Relaxed surfaces of RhBa2H6 (Fm-3m)

Miller indices refer to the conventional cell with roughly a = 8.0 Å. A slab's termination, or an adsorbate's site, needn't be the most stable one. Unless it was free, the lattice is the bulk crystal's, which may come from another functional.

A (111) slab with RhH6 beyond the crystal's formula (10 Ba, 36 H and 6 Rh atoms), relaxed in r2SCAN:
52
Lattice="5.6878 0 0 0 9.8515 0 0 0 27.4101" pbc="T T F"
Ba 2.844 1.714 7.929
H 0 1.573 8.107
H 1.141 9.379 8.085
H 4.547 9.379 8.085
H 1.695 4.125 8.235
H 3.993 4.125 8.235
H 2.844 5.978 8.194
Rh 0 0.199 9.073
Rh 2.844 4.752 9.239
Ba 2.844 8.012 9.883
H 1.239 0.82 10.041
H 4.449 0.82 10.041
H 0 8.641 9.954
H 2.844 3.35 10.238
Ba 0 3.453 10.242
H 1.674 5.541 10.158
H 4.014 5.541 10.158
Ba 0 0.037 12.45
Ba 2.844 4.879 12.597
H 1.647 7.522 12.598
H 4.04 7.522 12.598
H 2.844 9.599 12.61
H 1.199 2.583 12.847
H 4.489 2.583 12.847
H 0 4.662 12.835
Rh 2.844 8.218 13.578
Rh 0 3.276 13.832
H 2.844 6.832 14.575
H 1.645 8.91 14.563
H 4.042 8.91 14.563
H 0 1.894 14.8
H 1.196 3.971 14.812
H 4.491 3.971 14.812
Ba 0 6.615 14.813
Ba 2.844 1.605 14.96
Ba 2.844 8.041 17.168
H 0 8.144 17.172
H 1.17 5.953 17.252
H 4.518 5.953 17.252
H 1.605 0.822 17.369
H 4.082 0.822 17.369
H 2.844 2.853 17.456
Ba 0 3.482 17.527
Rh 0 6.741 18.171
Rh 2.844 1.443 18.338
H 0 5.515 19.216
H 1.149 7.368 19.175
H 4.539 7.368 19.175
H 2.844 0.069 19.303
H 1.703 2.114 19.325
H 3.985 2.114 19.325
Ba 0 9.779 19.481

A (111) slab (6 Ba, 18 H and 3 Rh atoms), relaxed in r2SCAN:
27
Lattice="5.6878 0 0 -2.8439 4.9257 0 0 0 27.4101" pbc="T T F"
Ba 2.844 1.642 7.98
H 0 1.408 8.064
H -1.624 4.222 8.064
H 1.624 4.222 8.064
Rh 0 0 9.023
H 1.211 0.699 10.005
H 4.477 0.699 10.005
H 2.844 3.527 10.005
Ba 0 3.284 10.251
Ba 0 0 12.531
H -1.206 2.587 12.726
H 1.206 2.587 12.726
H 0 4.677 12.726
Rh 0 3.284 13.705
H 0 1.891 14.684
H -1.206 3.98 14.684
H 1.206 3.98 14.684
Ba 2.844 1.642 14.879
Ba 0 3.284 17.159
H 1.633 0.943 17.405
H 4.055 0.943 17.405
H 2.844 3.04 17.405
Rh 2.844 1.642 18.387
H 2.844 0.234 19.346
H 1.624 2.346 19.346
H 4.064 2.346 19.346
Ba 0 0 19.43

A (111) slab with Ba2RhH4 beyond the crystal's formula (12 Ba, 34 H and 6 Rh atoms), relaxed in r2SCAN:
52
Lattice="5.6878 0 0 0 9.8515 0 0 0 27.4101" pbc="T T F"
Ba 5.654 6.487 7.943
Ba 2.799 1.682 7.971
H 2.802 6.278 8.046
H 1.189 9.147 8.05
H 4.465 9.151 8.049
H 5.661 1.391 8.06
H 3.996 4.208 8.053
Rh 5.67 9.843 9.011
Rh 2.861 4.936 9.078
H 1.189 0.686 9.99
H 4.462 0.686 9.993
H 2.78 3.504 9.992
H 1.588 5.596 9.984
H 5.683 8.454 9.985
H 4.161 5.686 10.067
Ba 5.639 3.307 10.248
Ba 2.85 8.162 10.211
Ba 0.001 0.011 12.525
Ba 2.852 4.922 12.494
H 1.205 2.591 12.744
H 4.484 2.585 12.746
H 1.635 7.516 12.701
H 4.057 7.517 12.714
H 2.846 9.601 12.706
H 0.007 4.679 12.751
Rh 0 3.286 13.726
Rh 2.844 8.207 13.684
H 5.686 1.892 14.704
H 1.209 3.977 14.709
H 4.475 3.976 14.696
H 2.837 6.814 14.659
H 1.639 8.903 14.666
H 4.048 8.908 14.664
Ba 2.843 1.63 14.885
Ba 5.679 6.571 14.916
Ba 5.682 3.332 17.199
Ba 2.892 8.187 17.162
H 4.371 5.807 17.343
H 1.655 0.956 17.42
H 4.07 0.956 17.417
H 2.849 3.039 17.425
H 1.256 5.898 17.426
H 0.064 7.99 17.418
Rh 5.671 6.557 18.332
Rh 2.861 1.65 18.399
H 2.871 0.251 19.35
H 1.655 2.347 19.361
H 4.067 2.343 19.361
H 0.042 5.216 19.364
H 4.536 7.286 19.357
Ba 0.045 9.811 19.439
Ba 2.878 5.006 19.468

A (111) slab with Ba2RhH4 beyond the crystal's formula (12 Ba, 34 H and 6 Rh atoms), relaxed in r2SCAN:
52
Lattice="5.6878 0 0 0 9.8515 0 0 0 27.4101" pbc="T T F"
Ba 2.818 1.54 7.959
Ba 5.632 6.631 7.984
H 4.309 9.054 8.006
H 0.015 1.398 8.112
H 1.614 4.215 8.06
H 4.02 4.218 8.053
H 2.801 6.296 8.065
H 1.205 9.152 8.124
Rh 2.818 4.909 9.019
Rh 5.619 9.816 9.01
H 4.477 0.701 10.028
H 2.83 3.515 9.991
H 1.611 5.604 9.995
H 4.026 5.607 9.991
H 5.675 8.465 10.036
Ba 5.684 3.238 10.226
Ba 2.822 8.241 10.237
Ba 2.844 4.931 12.531
Ba 0.005 9.85 12.514
H 1.21 2.592 12.713
H 4.482 2.591 12.712
H 5.687 4.679 12.708
H 1.633 7.507 12.74
H 4.044 7.509 12.735
H 2.845 9.599 12.74
Rh 0.002 3.288 13.691
Rh 2.842 8.205 13.719
H 5.687 1.895 14.67
H 1.211 3.987 14.67
H 4.487 3.984 14.675
H 2.845 6.814 14.702
H 1.633 8.902 14.697
H 4.05 8.903 14.699
Ba 2.839 1.643 14.896
Ba 0 6.563 14.879
Ba 0.021 3.253 17.173
Ba 2.848 8.255 17.184
H 4.055 0.941 17.382
H 2.856 3.029 17.374
H 1.233 5.889 17.415
H 4.506 5.886 17.419
H 0.014 7.979 17.419
Rh 2.913 1.677 18.4
Rh 0.026 6.584 18.391
H 2.828 0.244 19.298
H 1.639 2.342 19.286
H 0.043 5.197 19.345
H 4.222 2.439 19.404
Ba 2.9 4.862 19.426
H 1.23 7.279 19.35
H 4.512 7.275 19.357
Ba 0.026 0.102 19.451

A (111) slab with Ba2RhH2 beyond the crystal's formula (12 Ba, 32 H and 6 Rh atoms), relaxed in r2SCAN:
50
Lattice="5.6878 0 0 0 9.8515 0 0 0 27.4101" pbc="T T F"
Ba 2.844 8.251 7.94
Ba 0 3.253 7.992
H 1.209 0.741 8.128
H 4.478 0.741 8.128
H 2.844 3.528 8.089
H 1.641 5.626 8.079
H 4.047 5.626 8.079
Rh 2.844 4.932 9.042
Rh 0 0.017 9.067
H 1.632 4.235 10.021
H 4.055 4.235 10.021
H 2.844 6.334 10.007
H 1.211 9.137 10.006
H 4.477 9.137 10.006
Ba 2.844 1.615 10.242
Ba 0 6.588 10.243
Ba 0 0.013 12.493
Ba 2.844 4.923 12.547
H 2.844 0.249 12.723
H 1.639 2.341 12.731
H 4.049 2.341 12.731
H 0 5.167 12.736
H 1.207 7.263 12.72
H 4.481 7.263 12.72
Rh 2.844 1.642 13.705
Rh 0 6.568 13.705
H 1.639 0.943 14.679
H 4.049 0.943 14.679
H 2.844 3.035 14.687
H 1.207 5.873 14.69
H 4.481 5.873 14.69
H 0 7.969 14.674
Ba 0 3.271 14.917
Ba 2.844 8.213 14.863
Ba 2.844 1.669 17.168
Ba 0 6.548 17.167
H 1.211 3.999 17.405
H 4.477 3.999 17.405
H 2.844 6.801 17.403
H 1.632 8.9 17.39
H 4.055 8.9 17.39
Rh 0 3.267 18.343
Rh 2.844 8.204 18.368
H 1.209 2.543 19.282
H 4.478 2.543 19.282
H 1.641 7.509 19.331
H 4.047 7.509 19.331
H 2.844 9.607 19.322
Ba 0 0.031 19.418
Ba 2.844 4.884 19.47

A (111) slab with Ba2RhH4 beyond the crystal's formula (6 Ba, 16 H and 3 Rh atoms), relaxed in r2SCAN:
25
Lattice="5.6878 0 0 -2.8439 4.9257 0 0 0 27.4101" pbc="T T F"
Ba 2.949 1.581 7.935
H 0.101 1.314 8.035
H 1.757 4.182 8.035
Rh -2.818 4.911 9.072
H 1.293 0.65 9.977
H 2.928 3.481 9.977
H 4.398 0.745 10.056
Ba 0.058 3.25 10.183
Ba 5.678 0.005 12.466
H -1.204 2.594 12.733
H 1.209 2.586 12.735
H -0.004 4.672 12.733
Rh 0 3.284 13.705
H 0.004 1.896 14.677
H -1.209 3.982 14.675
H 1.204 3.974 14.677
Ba 2.853 1.636 14.944
Ba -0.058 3.317 17.227
H 4.134 0.897 17.354
H 1.551 0.992 17.433
H 2.76 3.087 17.433
Rh 2.818 1.657 18.338
H 2.743 0.328 19.375
H 3.931 2.386 19.375
Ba 5.583 0.061 19.475
